Relaxed structures from a DFT study of an O vacancy near the interface of SiO2 on the polar faces of GaN

They can include metastable forms and reference structures, such as a clean host or a free molecule. Learned potentials proposed many of the starting structures, and made any amorphous part.

A periodic cell (Ga79H6N75O72Si33, charge +1, net moment 1 μB), relaxed in r2SCAN:
265
Lattice="11.4786 0 0 -0.4415 11.4701 0 0.483 -0.349 25.1699" pbc="T T T"
N 2.302 8.864 0.438
N 8.461 7.218 0.515
N 4.6 11.132 0.597
N 9.387 4.196 0.701
N 6.255 4.898 0.745
N 3.229 5.75 0.714
N 0.121 6.492 0.719
N 5.415 8.033 0.682
N 1.017 3.483 0.85
N 10.712 9.577 0.829
N 7.727 10.373 0.844
N 1.89 0.474 0.856
N 10.321 1.202 0.907
N 7.204 1.941 0.896
N 4.119 2.739 0.968
Ga 4.077 9.367 1.209
Ga 3.725 0.898 1.34
Ga 8.021 5.446 1.265
Ga 1.885 7.076 1.258
Ga 10.258 7.749 1.25
Ga 7.203 8.567 1.322
Ga 1.031 10.103 1.321
Ga 6.762 0.13 1.379
Ga 8.984 2.445 1.434
Ga 2.77 4.012 1.431
Ga 11.128 4.752 1.36
Ga 5.005 6.222 1.363
Ga 0.569 1.719 1.502
Ga 5.889 3.203 1.522
Ga 9.46 10.905 1.493
N 1.91 7.06 3.244
N 10.262 7.79 3.245
N 4.104 9.332 3.215
N 6.765 0.135 3.345
N 3.691 0.904 3.329
N 11.158 4.735 3.322
N 8.073 5.507 3.258
N 5.001 6.271 3.309
N 7.203 8.551 3.279
N 1.032 10.084 3.284
N 0.594 1.692 3.425
N 8.965 2.449 3.391
N 5.885 3.204 3.438
N 2.779 3.991 3.368
N 9.43 10.86 3.42
Ga 3.23 5.787 3.934
Ga 0.133 6.536 3.892
Ga 8.519 7.273 3.929
Ga 5.426 8.064 3.912
Ga 2.362 8.828 3.918
Ga 10.752 9.553 3.942
Ga 4.558 11.093 3.949
Ga 1.925 0.391 3.958
Ga 10.301 1.183 4.023
Ga 7.206 1.912 4.007
Ga 4.099 2.692 3.989
Ga 1.013 3.488 3.994
Ga 9.387 4.25 3.96
Ga 6.329 5.011 3.973
Ga 7.649 10.329 3.966
N 1.915 0.393 5.921
N 4.105 2.703 5.945
N 1.019 3.472 5.934
N 9.389 4.248 5.918
N 6.327 5.01 5.927
N 3.252 5.777 5.884
N 0.148 6.534 5.87
N 8.524 7.282 5.901
N 5.447 8.061 5.892
N 2.372 8.837 5.886
N 10.764 9.568 5.902
N 7.659 10.332 5.931
N 4.569 11.098 5.922
N 10.309 1.172 5.978
N 7.201 1.923 5.952
Ga 3.677 0.904 6.536
Ga 8.965 2.456 6.546
Ga 5.884 3.224 6.547
Ga 2.782 4.008 6.531
Ga 11.165 4.747 6.514
Ga 1.928 7.047 6.49
Ga 10.292 7.798 6.522
Ga 9.436 10.831 6.546
Ga 6.779 0.136 6.561
Ga 0.615 1.681 6.561
Ga 8.076 5.513 6.585
Ga 5.007 6.281 6.554
Ga 7.21 8.554 6.557
Ga 4.132 9.319 6.557
Ga 1.037 10.086 6.556
N 1.957 7.05 8.424
N 6.797 0.139 8.531
N 3.68 0.91 8.495
N 0.636 1.679 8.542
N 8.959 2.446 8.489
N 5.882 3.23 8.504
N 2.768 4.025 8.475
N 11.16 4.732 8.463
N 5.023 6.278 8.526
N 10.29 7.803 8.481
N 7.227 8.559 8.539
N 4.153 9.319 8.542
N 1.044 10.092 8.539
N 9.461 10.821 8.511
N 8.065 5.504 8.563
Ga 10.299 1.171 9.046
Ga 4.085 2.735 9.05
Ga 0.188 6.532 8.99
Ga 7.195 1.948 9.133
Ga 1.023 3.504 9.121
Ga 9.406 4.217 9.134
Ga 2.361 8.797 9.131
Ga 4.574 11.135 9.107
Ga 1.953 0.387 9.183
Ga 6.292 4.988 9.231
Ga 3.25 5.786 9.161
Ga 8.547 7.282 9.172
Ga 5.483 8.03 9.18
Ga 10.776 9.545 9.195
Ga 7.702 10.341 9.157
N 4.027 2.766 10.939
N 0.258 6.531 10.86
N 10.31 1.177 10.963
N 7.166 1.946 11.097
N 0.971 3.504 11.142
N 9.396 4.188 11.087
N 3.271 5.789 11.087
N 2.398 8.809 11.086
N 7.766 10.368 11.139
N 4.565 11.158 11.092
N 8.547 7.266 11.175
N 5.507 8.057 11.231
N 10.819 9.48 11.211
N 1.975 0.408 11.28
N 6.245 4.959 11.253
Ga 0.568 1.677 11.479
Ga 4.148 9.353 11.469
Ga 11.139 4.862 11.596
Ga 6.817 0.154 11.688
Ga 3.788 1.056 11.732
Ga 8.964 2.4 11.705
Ga 5.757 3.122 11.716
Ga 10.393 7.606 11.658
Ga 9.573 10.876 11.724
Ga 2.778 4.031 11.772
Ga 8.047 5.439 11.759
Ga 1.929 7.008 11.781
Ga 7.29 8.61 11.803
Ga 1.101 10.032 11.905
Ga 4.942 6.27 11.969
O 10.654 6.038 13.061
O 4.913 2.003 13.198
H 2.771 3.947 13.295
H 1.724 6.906 13.288
O 10.719 -0.045 13.351
O 8.857 1.859 13.439
O 6.099 11.084 13.399
O 8.186 5.333 13.552
O 1.408 9.691 13.648
O 4.812 6.418 13.796
Si 9.617 5.564 14.237
Si 9.749 0.834 14.308
Si 6.916 10.484 14.604
Si 4.94 2.411 14.798
O 6.048 3.611 14.864
O 10.116 4.202 14.926
O 3.154 8.084 14.945
Si 2.3 9.459 14.951
O 3.4 10.674 14.986
O 8.289 11.19 15.001
Si 3.926 6.67 15.133
O 3.488 2.89 15.31
O 2.825 5.467 15.312
O 9.625 6.802 15.285
O 10.587 1.641 15.427
O 5.405 1.162 15.719
O 0.965 3.493 15.661
O 5.9 10.173 15.798
Si 10.88 3.169 15.909
Si 2.478 4.007 15.925
O 7.375 5.797 16.029
Si 4.55 11.092 16.039
Si 6.765 4.278 16.166
O 1.436 9.519 16.297
Si 8.514 6.903 16.448
O 4.786 6.765 16.544
O 8.143 8.487 16.613
O 7.879 3.239 16.692
O 10.423 9.876 16.884
O 5.603 4.411 17.291
O 10.328 3.303 17.443
O 2.613 4.077 17.51
Si 0.424 9.593 17.528
Si 8.946 9.613 17.503
O 4.063 10.851 17.541
O 7.999 10.909 17.695
Si 5.253 5.899 17.862
O 9.106 6.46 17.88
Si 8.802 3.153 18.036
O 0.456 8.18 18.335
O 0.869 10.809 18.522
O 6.591 6.388 18.687
O 8.55 1.769 18.813
Si 2.707 4.847 18.914
O 4.041 5.778 18.916
Si 7.942 0.284 19.005
O 9.28 9.14 19.017
Si 4.798 -0.156 19.075
O 6.349 0.277 19.13
O 8.349 4.326 19.068
O 1.424 5.802 19.148
Si 8.126 5.935 19.071
O 3.935 1.186 19.336
Si 0.96 7.287 19.595
O 2.811 3.656 19.98
O 3.973 10.054 20.034
Si 1.133 -0.157 20.066
O 2.252 8.015 20.237
O 1.583 1.377 20.33
Si 3.049 2.107 20.343
O 8.074 11.037 20.347
Si 9.365 10.066 20.36
O 10.622 11.075 20.444
O 8.591 6.572 20.469
O 11.218 7.103 20.663
Si 2.819 9.355 20.949
O 1.6 10.414 21.05
Si 9.755 7.333 21.307
O 9.45 8.919 21.476
O 3.895 2.213 21.714
O 5.349 0.065 22.312
O 3.224 8.93 22.467
Si 4.818 1.49 22.811
O 9.66 6.742 22.834
O 5.729 8.971 23.392
O 4.931 4.49 23.494
O 11.072 4.585 23.537
O 1.111 7.652 23.516
O 6.037 2.249 23.575
O 9.78 2.228 23.62
O 8.37 4.417 23.633
O 2.333 5.05 23.558
O 1.13 1.198 23.732
O 6.975 6.569 23.654
O 7.794 -0.241 23.796
O 4.276 6.925 23.801
O 8.322 8.64 23.836
Si 2.28 8.704 23.786
Ga 5.605 10.715 23.756
O 9.919 10.656 23.82
Ga 0.764 5.898 23.924
Si 8.528 7.054 23.947
O 1.632 10.203 23.881
O 3.712 1.015 23.969
Si 9.797 3.769 24.044
Ga 6.609 4.015 23.962
Ga 10.864 0.897 24.1
Si 3.783 5.394 24.083
Si 5.738 7.573 24.079
Si 8.452 10.177 24.241
Si 2.313 0.279 24.266
H 7.661 1.562 25.039
H 1.508 3.078 24.996
H 11.142 9.35 24.982
H 4.69 2.416 25.123

A periodic cell (Ga79H6N75O72Si33, charge +1, net moment 1 μB), relaxed in r2SCAN:
265
Lattice="11.4786 0 0 -0.4415 11.4701 0 0.483 -0.349 25.1699" pbc="T T T"
N 2.293 8.861 0.434
N 8.453 7.216 0.505
N 4.596 11.126 0.581
N 9.383 4.191 0.685
N 6.251 4.895 0.736
N 3.228 5.745 0.694
N 0.118 6.484 0.704
N 5.409 8.034 0.663
N 1.013 3.475 0.841
N 10.704 9.57 0.82
N 7.72 10.373 0.828
N 1.876 0.461 0.862
N 10.318 1.199 0.896
N 7.2 1.938 0.883
N 4.112 2.735 0.964
Ga 1.882 7.068 1.248
Ga 10.253 7.742 1.239
Ga 4.072 9.365 1.199
Ga 3.717 0.891 1.327
Ga 8.019 5.442 1.255
Ga 5.001 6.222 1.349
Ga 7.197 8.567 1.31
Ga 1.019 10.093 1.327
Ga 6.755 0.127 1.368
Ga 8.98 2.44 1.424
Ga 2.766 4.009 1.421
Ga 11.124 4.744 1.35
Ga 0.562 1.715 1.502
Ga 5.886 3.197 1.513
Ga 9.453 10.901 1.482
N 8.072 5.498 3.243
N 1.908 7.053 3.229
N 10.261 7.782 3.229
N 4.099 9.325 3.201
N 6.762 0.128 3.332
N 3.686 0.895 3.318
N 11.157 4.726 3.311
N 4.998 6.264 3.29
N 7.199 8.544 3.263
N 1.027 10.075 3.284
N 0.591 1.684 3.421
N 8.964 2.439 3.377
N 5.883 3.194 3.427
N 2.776 3.984 3.357
N 9.426 10.853 3.406
Ga 9.385 4.239 3.948
Ga 3.228 5.779 3.92
Ga 0.131 6.53 3.879
Ga 8.517 7.265 3.913
Ga 5.423 8.057 3.898
Ga 2.359 8.819 3.911
Ga 10.746 9.546 3.934
Ga 4.554 11.085 3.937
Ga 1.922 0.383 3.956
Ga 10.297 1.173 4.017
Ga 7.206 1.904 3.998
Ga 4.098 2.683 3.978
Ga 1.011 3.479 3.986
Ga 6.326 5.003 3.956
Ga 7.646 10.322 3.954
N 1.913 0.383 5.92
N 7.206 1.912 5.942
N 4.107 2.69 5.934
N 1.02 3.459 5.926
N 9.392 4.232 5.904
N 6.325 4.998 5.904
N 3.251 5.767 5.866
N 0.149 6.527 5.853
N 8.528 7.272 5.878
N 5.444 8.05 5.872
N 2.369 8.828 5.876
N 10.76 9.561 5.889
N 7.659 10.322 5.913
N 4.568 11.088 5.906
N 10.309 1.159 5.969
Ga 6.779 0.123 6.547
Ga 3.68 0.891 6.526
Ga 8.971 2.441 6.543
Ga 5.889 3.213 6.533
Ga 2.786 3.998 6.514
Ga 11.167 4.741 6.495
Ga 5.007 6.269 6.537
Ga 1.929 7.036 6.478
Ga 10.292 7.792 6.511
Ga 7.21 8.541 6.538
Ga 4.132 9.308 6.545
Ga 1.031 10.073 6.549
Ga 9.433 10.82 6.543
Ga 0.608 1.67 6.56
Ga 8.075 5.503 6.558
N 11.169 4.731 8.439
N 1.965 7.036 8.411
N 6.797 0.122 8.509
N 3.684 0.893 8.49
N 8.974 2.425 8.489
N 5.89 3.213 8.491
N 2.776 4.013 8.456
N 8.066 5.487 8.521
N 5.025 6.257 8.501
N 10.297 7.801 8.464
N 7.228 8.537 8.501
N 4.153 9.307 8.527
N 1.035 10.075 8.535
N 9.455 10.808 8.505
N 0.629 1.668 8.551
Ga 4.091 2.724 9.025
Ga 0.191 6.532 8.976
Ga 10.295 1.138 9.075
Ga 7.203 1.924 9.115
Ga 1.029 3.507 9.095
Ga 9.411 4.216 9.1
Ga 3.259 5.773 9.15
Ga 2.362 8.783 9.114
Ga 4.585 11.115 9.096
Ga 1.952 0.368 9.158
Ga 6.305 4.98 9.207
Ga 8.549 7.263 9.151
Ga 5.493 8.009 9.164
Ga 10.76 9.541 9.206
Ga 7.692 10.308 9.155
N 0.271 6.539 10.846
N 4.039 2.75 10.918
N 10.324 1.132 11.02
N 9.417 4.195 11.036
N 7.185 1.919 11.077
N 0.988 3.514 11.114
N 3.281 5.766 11.08
N 8.57 7.224 11.11
N 2.396 8.798 11.073
N 7.733 10.324 11.098
N 4.577 11.132 11.103
N 6.264 4.949 11.236
N 5.501 8.021 11.172
N 10.796 9.493 11.238
N 1.973 0.395 11.27
Ga 0.588 1.694 11.412
Ga 4.162 9.312 11.429
Ga 11.144 4.869 11.569
Ga 10.382 7.602 11.639
Ga 6.839 0.115 11.675
Ga 3.787 1.031 11.665
Ga 8.983 2.424 11.653
Ga 5.785 3.114 11.656
Ga 8.074 5.436 11.745
Ga 2.792 4.016 11.761
Ga 1.938 6.992 11.765
Ga 9.481 10.834 11.797
Ga 4.962 6.271 11.942
Ga 7.302 8.547 11.902
Ga 1.096 10.008 11.876
O 10.687 6.036 13.048
O 4.941 2.036 13.176
H 2.781 3.89 13.29
H 1.761 6.891 13.278
O 8.951 2.185 13.435
O 6.271 11.178 13.437
O 8.242 5.279 13.539
O 1.382 9.685 13.639
O 9.723 11.253 13.559
O 4.821 6.434 13.782
Si 9.651 5.591 14.233
Si 9.589 1.049 14.373
Si 4.995 2.452 14.74
O 6.128 3.593 14.874
Si 6.956 -0.03 14.956
O 10.208 4.323 15.045
O 3.148 8.081 14.974
Si 2.232 9.419 14.956
Si 3.97 6.68 15.134
O 3.289 10.691 15.068
O 9.607 6.876 15.23
O 10.715 1.724 15.324
O 2.932 5.422 15.341
O 8.367 0.54 15.364
O 3.595 2.814 15.423
O 5.583 1.046 15.529
O 1.062 3.503 15.718
Si 10.964 3.208 15.929
O 5.833 10.291 15.884
Si 2.573 3.985 15.986
O 7.402 5.809 16.011
Si 4.409 11.034 16.145
Si 6.821 4.295 16.178
O 1.371 9.463 16.302
Si 8.536 6.923 16.428
O 4.826 6.798 16.553
O 7.924 3.258 16.72
O 8.121 8.476 16.665
O 10.383 9.895 16.924
O 5.63 4.427 17.272
O 10.388 3.246 17.465
Si 8.915 9.592 17.547
O 2.709 4.056 17.57
Si 0.386 9.607 17.551
O 3.923 11.037 17.634
O 9.157 6.436 17.84
O 7.962 10.877 17.753
Si 5.3 5.917 17.861
Si 8.861 3.142 18.055
O 0.428 8.214 18.387
O 0.867 10.839 18.512
O 6.651 6.378 18.675
O 8.57 1.761 18.832
Si 2.757 4.88 18.948
O 4.101 5.797 18.934
Si 7.951 0.284 19.049
O 6.351 0.304 19.145
O 8.424 4.324 19.084
O 1.473 5.849 19.116
Si 8.192 5.933 19.054
O 9.267 9.127 19.059
Si 4.791 -0.068 19.182
O 3.98 1.289 19.469
Si 0.98 7.308 19.613
Si 1.125 -0.122 20.057
O 2.803 3.728 20.061
O 3.975 10.096 20.067
O 2.27 8.05 20.245
O 1.567 1.418 20.321
Si 3.014 2.177 20.43
O 8.642 6.59 20.448
Si 9.373 10.068 20.388
O 8.071 11.032 20.392
O 10.615 11.101 20.428
O 11.262 7.078 20.696
Si 2.812 9.39 20.972
O 1.595 10.455 21.045
Si 9.792 7.332 21.319
O 9.514 8.923 21.5
O 3.801 2.257 21.833
O 5.353 0.105 22.286
O 3.216 8.971 22.487
Si 4.792 1.498 22.846
O 9.662 6.734 22.838
O 5.726 8.974 23.364
O 4.944 4.517 23.462
O 11.071 4.575 23.518
O 2.336 5.041 23.538
O 1.118 7.635 23.498
O 9.78 2.223 23.602
O 6.008 2.257 23.609
O 8.365 4.408 23.615
O 6.971 6.574 23.639
O 1.137 1.195 23.724
Ga 5.595 10.718 23.731
O 7.785 -0.242 23.775
O 4.264 6.936 23.786
O 8.319 8.643 23.818
Si 2.265 8.7 23.798
O 9.911 10.662 23.804
Ga 0.765 5.884 23.913
Si 8.523 7.058 23.94
O 1.583 10.186 23.888
O 3.724 0.945 24
Si 9.794 3.764 24.029
Ga 6.606 4.025 23.962
Ga 10.866 0.898 24.093
Si 3.784 5.398 24.064
Si 5.731 7.578 24.06
Si 8.444 10.18 24.227
Si 2.295 0.256 24.277
H 7.656 1.559 25.027
H 1.504 3.065 24.987
H 11.141 9.346 24.973
H 4.7 2.417 25.12

A periodic cell (Ga79H6N75O72Si33), relaxed in r2SCAN:
265
Lattice="11.4786 0 0 -0.4415 11.4701 0 0.483 -0.349 25.1699" pbc="T T T"
N 2.306 8.874 0.433
N 8.46 7.23 0.518
N 4.595 11.141 0.611
N 9.38 4.21 0.705
N 6.249 4.907 0.745
N 3.221 5.76 0.725
N 0.117 6.509 0.722
N 5.413 8.036 0.695
N 1.894 0.492 0.839
N 10.713 9.593 0.827
N 7.723 10.38 0.846
N 10.314 1.214 0.909
N 7.197 1.952 0.9
N 1.009 3.497 0.852
N 4.111 2.749 0.966
Ga 4.073 9.373 1.223
Ga 8.013 5.459 1.275
Ga 1.88 7.091 1.27
Ga 10.254 7.765 1.262
Ga 7.199 8.575 1.334
Ga 1.034 10.118 1.315
Ga 6.761 0.14 1.393
Ga 3.72 0.911 1.359
Ga 8.978 2.459 1.443
Ga 2.762 4.022 1.443
Ga 11.121 4.768 1.369
Ga 4.998 6.227 1.379
Ga 0.565 1.731 1.5
Ga 5.88 3.214 1.529
Ga 9.456 10.915 1.5
N 4.091 9.346 3.224
N 3.679 0.92 3.336
N 11.145 4.754 3.326
N 8.057 5.526 3.263
N 4.986 6.284 3.319
N 1.896 7.076 3.254
N 10.249 7.806 3.25
N 7.189 8.566 3.286
N 1.022 10.1 3.28
N 6.753 0.149 3.351
N 0.583 1.707 3.42
N 8.951 2.468 3.394
N 5.868 3.222 3.443
N 2.765 4.008 3.375
N 9.418 10.874 3.423
Ga 0.118 6.553 3.913
Ga 8.506 7.291 3.946
Ga 5.413 8.078 3.93
Ga 2.348 8.845 3.935
Ga 1.911 0.406 3.968
Ga 10.288 1.2 4.029
Ga 7.19 1.93 4.016
Ga 4.083 2.71 4.007
Ga 0.998 3.504 4.002
Ga 9.373 4.272 3.972
Ga 6.316 5.028 3.991
Ga 3.215 5.801 3.955
Ga 10.743 9.569 3.954
Ga 7.636 10.343 3.98
Ga 4.544 11.107 3.966
N 1.895 0.409 5.92
N 0.996 3.493 5.934
N 9.369 4.279 5.924
N 6.306 5.036 5.939
N 3.231 5.795 5.903
N 0.125 6.553 5.887
N 8.504 7.307 5.91
N 5.428 8.079 5.902
N 2.352 8.857 5.898
N 10.748 9.584 5.909
N 7.636 10.35 5.934
N 4.546 11.117 5.93
N 10.287 1.193 5.975
N 7.174 1.945 5.951
N 4.078 2.724 5.956
Ga 8.94 2.484 6.542
Ga 11.147 4.762 6.541
Ga 1.905 7.067 6.513
Ga 6.758 0.156 6.576
Ga 3.652 0.922 6.557
Ga 0.597 1.701 6.57
Ga 5.859 3.248 6.56
Ga 2.751 4.026 6.561
Ga 8.055 5.545 6.612
Ga 4.985 6.306 6.588
Ga 10.266 7.819 6.553
Ga 7.188 8.575 6.585
Ga 4.115 9.336 6.582
Ga 1.018 10.109 6.579
Ga 9.415 10.848 6.554
N 1.927 7.072 8.442
N 6.768 0.166 8.533
N 3.644 0.932 8.507
N 0.611 1.696 8.526
N 8.924 2.488 8.469
N 5.846 3.263 8.507
N 2.721 4.042 8.501
N 11.142 4.744 8.485
N 10.254 7.825 8.511
N 7.197 8.586 8.55
N 9.435 10.841 8.504
N 8.036 5.55 8.582
N 4.993 6.31 8.554
N 4.132 9.337 8.556
N 1.021 10.119 8.555
Ga 10.271 1.206 9.017
Ga 0.157 6.551 9.013
Ga 7.166 1.981 9.128
Ga 4.052 2.758 9.064
Ga 9.373 4.252 9.144
Ga 4.544 11.158 9.121
Ga 1.911 0.422 9.231
Ga 0.98 3.489 9.19
Ga 3.217 5.802 9.188
Ga 5.473 8.061 9.249
Ga 2.339 8.822 9.15
Ga 10.751 9.572 9.208
Ga 7.676 10.362 9.189
Ga 6.266 5.017 9.253
Ga 8.499 7.33 9.253
N 10.242 1.227 10.893
N 3.99 2.79 10.947
N 0.22 6.552 10.881
N 7.126 2 11.076
N 9.355 4.238 11.083
N 3.229 5.794 11.112
N 2.374 8.826 11.099
N 7.746 10.406 11.132
N 4.532 11.181 11.095
N 0.909 3.46 11.213
N 10.796 9.52 11.245
N 1.935 0.43 11.292
N 6.217 4.991 11.268
N 8.49 7.335 11.252
N 5.5 8.095 11.279
Ga 4.13 9.373 11.487
Ga 11.111 4.865 11.614
Ga 6.798 0.2 11.662
Ga 3.753 1.075 11.736
Ga 0.445 1.604 11.705
Ga 8.921 2.444 11.672
Ga 5.719 3.154 11.723
Ga 10.345 7.632 11.668
Ga 9.544 10.944 11.654
Ga 2.725 4.026 11.798
Ga 8.018 5.493 11.789
Ga 1.895 7.027 11.796
Ga 1.095 10.059 11.924
Ga 4.916 6.308 11.969
Ga 7.263 8.721 12.146
O 10.656 6.016 13.086
O 10.998 0.348 13.169
O 4.878 2.031 13.194
H 2.749 3.933 13.321
H 1.688 6.937 13.303
O 6.614 -0.136 13.407
O 8.912 1.938 13.422
O 8.191 5.288 13.577
O 1.442 9.723 13.668
O 4.805 6.387 13.804
Si 9.819 0.876 14.219
Si 7.054 10.281 14.239
Si 9.624 5.531 14.251
O 8.518 10.986 14.594
Si 4.971 2.363 14.805
O 6.061 3.585 14.881
Si 2.363 9.45 14.946
O 3.552 10.573 14.926
O 10.141 4.183 14.956
O 3.111 8.016 14.968
Si 3.917 6.623 15.134
O 2.828 5.407 15.302
O 9.636 6.767 15.303
O 3.522 2.829 15.353
O 10.522 1.604 15.482
O 6.112 10.106 15.573
O 5.47 1.114 15.698
O 0.98 3.401 15.653
Si 10.886 3.13 15.926
Si 2.488 3.946 15.914
Si 4.773 10.99 15.915
O 7.372 5.784 16.05
Si 6.777 4.256 16.174
O 1.514 9.575 16.304
O 4.78 6.722 16.547
Si 8.526 6.877 16.461
O 8.173 8.456 16.638
O 7.908 3.239 16.707
O 10.466 9.838 16.838
O 5.621 4.378 17.31
O 4.309 10.721 17.443
O 10.36 3.301 17.467
O 2.592 4.064 17.5
Si 0.462 9.571 17.5
Si 8.988 9.603 17.47
O 8.049 10.912 17.651
Si 5.263 5.87 17.864
O 9.117 6.424 17.893
Si 8.831 3.149 18.046
O 0.503 8.144 18.292
O 0.869 10.776 18.521
O 6.596 6.362 18.701
O 8.592 1.757 18.811
Si 2.719 4.819 18.903
O 4.047 5.757 18.915
Si 4.865 -0.216 18.974
Si 7.983 0.272 18.973
O 9.349 9.157 18.992
O 6.394 0.275 19.14
O 8.364 4.304 19.096
Si 8.132 5.912 19.081
O 3.944 1.107 19.198
O 1.435 5.767 19.175
Si 0.98 7.268 19.576
O 2.863 3.605 19.938
O 4.001 10.025 19.972
Si 1.166 -0.181 20.059
Si 3.118 2.047 20.249
O 2.273 7.998 20.214
O 1.64 1.348 20.298
Si 9.406 10.065 20.344
O 8.112 11.025 20.316
O 8.598 6.566 20.474
O 10.661 11.073 20.473
O 11.228 7.109 20.643
Si 2.859 9.336 20.916
O 1.643 10.395 21.034
Si 9.768 7.331 21.299
O 9.462 8.916 21.462
O 4.003 2.152 21.595
O 5.338 0.018 22.345
O 3.247 8.903 22.439
Si 4.845 1.477 22.78
O 9.668 6.751 22.833
O 5.732 8.97 23.415
O 6.068 2.244 23.532
O 4.912 4.463 23.521
O 11.069 4.602 23.546
O 1.118 7.672 23.512
O 9.781 2.242 23.622
O 8.367 4.425 23.633
O 2.327 5.064 23.565
O 1.12 1.2 23.724
O 6.981 6.575 23.66
O 7.794 -0.235 23.802
O 4.288 6.915 23.803
O 8.33 8.649 23.83
Si 2.302 8.714 23.767
Ga 5.607 10.709 23.794
O 9.918 10.664 23.821
O 3.695 1.092 23.928
Ga 0.761 5.92 23.931
Si 8.535 7.063 23.948
O 1.689 10.227 23.853
Si 9.795 3.782 24.05
Ga 6.607 4.008 23.962
Ga 10.858 0.906 24.105
Si 3.778 5.393 24.098
Si 5.742 7.57 24.094
Si 2.326 0.307 24.248
Si 8.452 10.183 24.245
H 7.654 1.57 25.043
H 1.502 3.1 24.998
H 11.136 9.36 24.979
H 4.659 2.421 25.12
